Relaxed structures from a DFT study of interstitial H near the interface of amorphous HfO2 on amorphous In3GaZn2O8

They can include metastable forms and reference structures, such as a clean host or a free molecule. Learned potentials proposed many of the starting structures, and made any amorphous part.

A periodic cell (Ga20HHf80In60O320Zn40, charge -1), relaxed in HSE06:
521
Lattice="11 11 0 -11 11 0 0 0 26.6804" pbc="T T T"
O 4.316 5.785 0.328
In 1.707 9.264 0.267
O 4.324 16.734 0.319
In 1.751 20.193 0.266
O -5.917 11.008 0.488
O 5.046 11.022 0.534
O -7.484 8.24 0.677
O 3.454 8.282 0.722
Ga 0.83 4.02 0.808
Ga 0.795 15.089 0.764
O -0.604 16.311 0.846
O -0.462 5.405 0.917
In -1.366 1.835 0.958
In -1.369 12.81 0.961
O 0.5 18.626 1.044
O 0.377 7.817 1.114
Zn -5.994 12.855 1.111
Zn 5.07 12.877 1.118
O -4.014 5.293 1.399
Zn -4.113 7.361 1.379
Zn 6.914 7.409 1.437
O -3.984 16.322 1.439
O -2.161 7.348 1.546
O -3.59 9.668 1.46
O 7.446 9.67 1.478
O -2.123 18.362 1.57
In -1.402 9.387 1.786
In -1.38 20.41 1.806
O 0.677 21.105 1.803
In -6.087 9.489 1.921
O 0.688 10.221 1.918
O 0.583 13.593 1.919
O 0.563 2.555 1.996
O 1.931 5.028 2.008
In 4.834 9.508 1.954
In -9.173 11.859 2.049
In 1.888 11.949 1.952
O 1.903 16.074 1.99
In 3.651 6.503 2.12
In 3.653 17.531 2.091
In -2.151 5.309 2.304
Ga 0.719 6.452 2.344
Zn -3.794 11.41 2.304
Zn 7.222 11.399 2.338
O -7.484 13.105 2.434
O 3.55 13.155 2.437
Zn -5.1 15.116 2.398
In -2.108 16.266 2.35
O -1.775 11.394 2.481
O 9.245 11.444 2.475
O -4.577 13.271 2.501
O 6.426 13.28 2.537
Zn 5.925 15.129 2.467
Ga 0.774 17.505 2.484
O -5.601 7.598 2.746
O -1.881 3.288 2.771
O 5.363 7.614 2.759
O -7.809 10.313 2.821
O -1.845 14.199 2.788
O 3.1 10.403 2.926
O 2.088 7.346 3.244
Zn 2.991 3.758 3.303
Zn 3.004 14.823 3.27
O 2.153 18.42 3.296
O 4.579 5.005 3.445
O 4.581 16.04 3.445
O 5.752 10.69 3.54
O -0.502 5.935 3.619
O -5.207 10.68 3.566
In 1.516 9.239 3.692
O -0.51 16.968 3.654
Zn -6.809 11.772 3.815
Zn 4.205 11.838 3.842
In 1.581 20.333 3.832
O -0.776 9.072 3.885
O -0.788 20.103 3.883
Zn -3.269 13.44 3.965
Zn 7.779 13.433 3.974
In -0.015 14.358 4.008
In -0.142 3.665 4.088
O -3.142 5.673 4.226
O -9.885 11.414 4.185
O -3.102 16.635 4.244
O 0.642 12.284 4.312
In -1.07 11.107 4.522
In 10.011 11.194 4.488
In -5.246 6.59 4.658
In 5.744 6.565 4.661
In -1.786 7.364 4.691
In -1.791 18.417 4.656
O 1.822 3.895 4.824
O 1.838 14.984 4.768
H -0.527 2.041 4.893
O -3.74 8.097 4.945
O 7.234 8.083 4.874
O 8.001 11.643 4.923
O -2.993 11.69 4.951
In 6.63 9.936 5.317
In -4.374 9.946 5.354
O 3.451 12.306 5.499
O -7.469 12.368 5.479
O 3.796 6.886 5.67
O 1.818 9.267 5.74
O -3.936 14.108 5.684
O 7.161 14.102 5.704
O -1.196 14.685 5.659
O -1.165 4.263 5.775
O 3.875 17.861 5.771
Ga -2.968 4.752 5.928
Ga -2.908 15.665 5.853
O 1.873 20.041 5.901
In 2.589 5.236 6.243
In -9.457 12.175 6.162
In 2.613 16.225 6.236
O -4.736 5.476 6.341
O 4.721 9.694 6.307
In 1.511 12.123 6.256
O -6.265 9.713 6.372
O -4.695 16.516 6.36
Ga 3.333 8.456 6.512
O -0.366 11.014 6.534
O 10.696 11.033 6.543
O -1.103 7.874 6.569
O -1.149 18.928 6.551
Ga -7.578 8.399 6.657
Ga -6.734 11.437 6.894
Ga 4.242 11.387 6.901
In -3.372 12.449 6.948
In 7.654 12.398 6.939
Zn 5.51 14.548 6.861
Zn -5.491 14.604 6.889
Zn 0.297 9.154 6.984
Zn 0.282 20.158 6.978
O 7.447 10.342 7.199
O -3.564 10.394 7.229
O 5.58 12.536 7.356
O -5.427 12.59 7.425
O 3.836 4.262 7.518
O 1.047 5.542 7.537
O 3.814 15.165 7.49
O -2.202 16.304 7.46
O 1.024 16.508 7.49
In -0.425 4.038 7.726
O -2.426 5.363 7.686
In -0.438 14.969 7.678
O 0.872 2.302 7.86
O -8.28 11.343 7.855
O 2.722 11.279 7.904
O 0.836 13.244 7.922
Ga -1.886 18.044 7.933
O -1.889 2.323 8.033
Ga -1.89 7.093 7.996
O -1.931 13.309 8.093
Zn -4.488 5.968 8.179
Zn -4.635 17.059 8.178
O 2.825 8.122 8.256
O -7.964 8.076 8.485
In -0.703 11.574 8.581
In 10.356 11.584 8.552
O -3.491 7.643 8.773
O 7.521 7.562 8.75
O 6.316 14.963 8.803
O -4.658 15.091 8.829
O 0.467 9.758 8.869
O 0.539 20.733 8.886
Zn 1.485 6.757 9.011
Zn 1.392 17.654 9.02
In -3.981 9.719 9.122
In 7.055 9.682 9.091
O -0.596 7.035 9.314
Zn -8.879 13.033 9.339
O -0.63 18.014 9.276
Zn 5.451 12.326 9.383
Zn -5.577 12.358 9.437
Zn 2.118 12.931 9.368
In 2.622 9.795 9.527
In -8.357 9.935 9.467
In 4.325 15.403 9.53
In 4.316 4.497 9.56
O -6.042 10.432 9.598
O 5.021 10.396 9.566
In -2.956 3.344 9.716
O 9.086 10.031 9.717
O 7.324 12.201 9.686
O -0.951 4.24 9.809
O -5.654 6.326 9.753
O 5.276 6.434 9.845
O -1.963 10.06 9.768
O -3.716 12.242 9.765
In -2.973 14.364 9.771
O -0.962 15.24 9.797
O 3.989 13.407 9.892
O -7.017 13.493 9.895
O 2.698 16.619 10.208
O 2.672 5.681 10.272
Ga -0.506 8.813 10.28
Ga -0.472 19.78 10.268
O -0.553 1.213 10.498
O -0.566 12.218 10.528
In -7.223 7.343 10.61
O 1.319 8.053 10.734
O 2.3 11.443 10.745
O -8.691 11.523 10.727
O 1.273 18.868 10.739
Ga -1.218 5.918 10.788
Ga -1.197 16.909 10.793
In -4.021 7.062 11.005
In 7.019 7.072 10.993
O -3.004 5.273 11.149
O -4.439 9.068 11.145
O 1.645 3.01 11.171
In 3.789 7.197 11.158
O 6.665 9.094 11.158
In 8.554 11.567 11.23
O 1.658 13.976 11.177
O -2.988 16.278 11.177
O -1.866 7.672 11.337
In -2.453 11.604 11.283
O -1.83 18.669 11.339
O -7.506 9.134 11.517
O 3.586 9.162 11.539
Ga 5.175 10.143 11.523
In -0.387 3.036 11.592
Ga -5.9 10.136 11.572
In -0.371 14.045 11.613
O -2.486 2.701 11.736
O -2.473 13.722 11.787
Zn -10.232 11.387 11.851
Zn 0.751 11.379 11.858
In 3.559 12.913 11.93
In -7.448 12.952 11.929
O 4.041 4.083 12.133
In 2.03 4.809 12.12
O -0.222 9.69 12.104
O 4.04 15.047 12.105
In 2.058 15.812 12.083
O -0.144 20.676 12.064
O -0.138 5.25 12.173
O -5.607 11.897 12.232
O 5.437 11.886 12.222
O -0.111 16.232 12.163
O -5.737 6.793 12.45
O 5.419 6.761 12.556
In 1.3 8.329 12.806
In 1.366 19.291 12.776
Zn -2.959 4.206 12.879
Zn -2.905 15.245 12.931
O -2.978 10.681 13.02
O 8.109 10.717 13.025
O -0.176 1.524 13.146
In -1.911 8.793 13.096
In -1.842 19.806 13.095
O 2.596 6.611 13.179
O -0.188 12.499 13.169
Ga 4.964 16.14 13.214
Ga 4.998 5.105 13.28
O 2.271 17.459 13.428
O -5.835 9.864 13.649
O -8.4 12.017 13.554
O 2.617 11.992 13.561
O 5.219 9.862 13.677
O -4.578 15.113 13.802
O 6.384 15.144 13.763
O 1.217 3.938 13.946
O -0.328 7.5 13.873
Zn -5.204 8.031 13.919
O 1.232 14.889 13.936
O -0.304 18.541 13.901
O -3.332 7.707 14.047
Zn 5.889 8.057 13.997
O 7.746 7.769 14.109
Hf -4.652 11.415 14.208
Hf 6.371 11.42 14.207
Zn -7.646 10.385 14.347
Zn 3.388 10.365 14.337
O -1.817 4.594 14.404
Hf -0.047 5.584 14.373
O -1.72 15.636 14.408
Hf 0.095 16.632 14.375
Hf 1.183 2.039 14.692
O -8.751 8.774 14.667
O 2.237 8.773 14.658
Zn -1.204 11.729 14.734
Zn 9.781 11.739 14.681
Hf 1.196 13.027 14.684
O 4.334 5.314 15.012
O 4.334 16.321 14.973
O -5.772 12.944 15.092
O 5.217 12.933 15.074
Hf 3.136 7 15.349
O 0.492 10.932 15.397
O -10.51 10.971 15.387
O 8.079 11.445 15.392
O -2.932 11.452 15.388
Hf 3.11 17.974 15.372
Zn -2.744 6.721 15.544
Zn -2.651 17.743 15.564
O -0.568 2.451 15.656
O -6.115 7.974 15.655
O 4.889 7.993 15.677
O -0.548 13.426 15.686
Hf 5.814 14.911 15.734
O 1.475 5.922 15.812
Hf -5.144 14.912 15.775
O 1.534 16.831 15.942
O -1.011 5.959 16.244
O -5.161 10.764 16.162
O 5.868 10.784 16.19
O -8.535 13.407 16.223
O 2.471 13.383 16.231
O 3.127 10.729 16.294
O -7.893 10.754 16.297
O -0.941 16.984 16.256
Hf -1.759 3.875 16.433
O -4.042 5.442 16.381
O -3.479 13.828 16.375
O 7.48 13.81 16.366
Hf -1.704 14.902 16.409
O -4.015 16.473 16.368
Hf 1.383 9.741 16.684
Hf -9.631 9.755 16.673
Hf -6.648 12.235 16.841
Hf 4.347 12.234 16.84
O -3.359 7.943 17.047
O 7.647 7.951 17.068
Hf -5.195 8.933 17.178
Hf 5.815 8.947 17.205
O 2.483 7.83 17.261
Hf -3.202 11.939 17.318
Hf 7.781 11.93 17.314
O -6.31 14.395 17.333
O 4.685 14.404 17.324
O 2.481 18.853 17.285
O -0.204 8.296 17.383
O -0.201 19.317 17.392
O 0.135 4.126 17.591
Hf 0.64 6.423 17.637
O 0.125 15.109 17.617
O -1.524 10.697 17.666
O 9.468 10.704 17.672
Hf 0.647 17.444 17.688
Hf 2.012 3.328 17.91
Hf 2.004 14.33 17.906
O -1.759 2.095 18.247
O -2.367 4.664 18.218
O -2.353 15.671 18.198
Hf -3.919 6.029 18.343
Hf -1.962 8.821 18.335
O -5.047 12.281 18.316
O 5.943 12.284 18.325
O -1.764 13.075 18.277
Hf -3.898 17.034 18.339
Hf -1.96 19.829 18.348
O -5.693 7.394 18.416
O 5.317 7.405 18.433
O -6.501 9.896 18.516
O 4.501 9.903 18.535
O -3.78 10.031 18.503
O 7.221 10.04 18.528
O -9.713 10.693 18.472
O 1.292 10.682 18.48
O 2.182 5.193 18.704
O -7.634 12.906 18.675
O 3.366 12.913 18.678
O 2.184 16.175 18.743
O 0.894 2.152 19.121
O 0.9 13.14 19.13
Hf -0.513 0.581 19.232
Hf -0.516 11.574 19.239
O -5.016 15.823 19.305
O 5.979 15.825 19.332
Hf -0.944 3.688 19.433
Hf -7.384 8.153 19.382
Hf 3.634 8.158 19.407
Hf -5.748 14.011 19.448
Hf 5.244 14.01 19.442
Hf -0.958 14.683 19.439
O -0.309 5.889 19.502
O -2.649 7.197 19.49
O -0.314 16.883 19.519
O -2.642 18.204 19.502
O 1.497 18.723 19.748
O 1.519 7.737 19.757
O -0.981 9.498 19.993
Hf -5.105 10.696 20.017
Hf 5.896 10.709 20.038
O -0.979 20.512 20.001
Hf -8.496 11.689 20.086
Hf 2.496 11.696 20.088
O 6.822 13.449 20.516
O -4.17 13.466 20.519
Hf 1.535 5.794 20.633
Hf 1.531 16.785 20.65
O -1.16 1.955 20.708
O -2.281 4.506 20.731
O 3.634 6.563 20.657
O -8.282 9.721 20.727
O 2.72 9.733 20.749
O -6.478 12.04 20.718
O 4.512 12.043 20.727
O -1.167 12.952 20.718
O -2.303 15.518 20.714
O 3.628 17.58 20.66
O -5.926 9.034 20.898
O 5.068 9.038 20.916
O 0.491 4.005 21.035
O -10.352 11.201 21.002
O 0.64 11.198 21.006
O 0.475 15.005 21.045
Hf -1.693 6.347 21.134
O 4.299 14.694 21.146
Hf -1.695 17.347 21.146
Hf 0.711 9.089 21.189
O -6.693 14.7 21.153
Hf 0.71 20.088 21.193
O -3.674 10.635 21.367
O 7.316 10.635 21.398
O -8.691 12.94 21.712
O 2.3 12.937 21.723
O 0.112 6.988 21.875
O 0.11 17.99 21.889
Hf -3.504 14.507 22.01
Hf 7.494 14.49 22.003
Hf 0.329 2.154 22.088
O -2.949 7.607 22.095
Hf 0.318 13.162 22.091
O -2.945 18.611 22.112
Hf 4.391 5.5 22.241
Hf 4.398 16.497 22.224
O -4.584 5.207 22.387
O -4.593 16.221 22.398
O 2.258 5.641 22.533
O 2.265 16.641 22.537
Hf -7.089 9.137 22.591
Hf 3.9 9.157 22.608
Hf -2.785 9.524 22.653
Hf 8.217 9.526 22.678
Hf -6.839 13.156 22.656
Hf 4.154 13.16 22.655
O 1.964 8.574 22.824
O -0.77 9.4 22.79
O 1.974 19.564 22.809
O -0.767 20.414 22.796
O -2.138 5.353 23.079
O -6.812 11.039 23.109
O 4.201 11.054 23.132
O -2.146 16.341 23.068
O -2.099 2.614 23.281
O -6.187 7.364 23.259
O 4.779 7.385 23.277
O -4.803 13.371 23.256
O 6.199 13.361 23.262
O -2.101 13.62 23.285
O 4.039 4.057 23.645
O 4.04 15.054 23.629
O 0.619 0.678 23.725
O 0.595 11.682 23.727
O 0.431 3.244 23.831
Hf -3.728 6.583 23.799
Hf 1.354 6.873 23.817
O 0.426 14.256 23.826
Hf -3.726 17.583 23.81
Hf 1.351 17.875 23.825
O -2.376 10.912 24.234
O -3.712 8.648 24.251
O 7.287 8.641 24.276
O 8.626 10.908 24.256
Hf -1.271 4.207 24.553
O -7.769 12.841 24.567
O 3.213 12.851 24.578
Hf -1.289 15.221 24.575
Hf -0.489 10.246 24.686
Hf -3.457 12.699 24.665
Hf 7.543 12.694 24.676
Hf -0.469 21.249 24.699
O -7.223 9.187 24.823
O -0.065 5.917 24.89
O 3.75 9.222 24.858
O -4.858 11.197 24.907
O 6.145 11.186 24.942
O -0.062 16.911 24.894
O -5.229 5.796 24.998
O 5.758 5.823 25.013
O 2.809 6.314 25.043
O 2.817 17.296 25.03
O 0.589 8.505 25.239
O 0.608 19.511 25.226
Hf 1.189 1.885 25.284
Hf -6.878 11.109 25.255
Hf 4.137 11.137 25.276
Hf 1.161 12.897 25.271
O -2.952 3.501 25.488
O -2.575 6.254 25.478
O -2.982 14.506 25.483
O -2.575 17.218 25.468
Hf 3.836 4.338 25.616
Hf -6.504 7.372 25.576
Hf 4.486 7.404 25.6
Hf 3.823 15.311 25.599
Hf -3.712 9.903 26.061
Hf 7.313 9.896 26.087
O -0.168 0.592 26.182
O -0.397 3.132 26.232
O -1.708 9.15 26.208
O -0.137 11.538 26.204
O -0.418 14.072 26.194
O -1.688 20.14 26.215
O 2.16 3.505 26.305
Zn -4.274 4.641 26.29
Hf -0.966 7.117 26.337
O 2.131 14.523 26.296
Zn -4.238 15.7 26.312
O 5.253 14.155 26.382
Hf -0.96 18.094 26.375
O -4.943 8.294 26.535
O -8.622 11.272 26.47
O 2.385 11.308 26.519
O -5.752 14.218 26.459
O 6.039 8.317 26.575
O -3.035 11.955 26.612
O 7.951 11.966 26.628
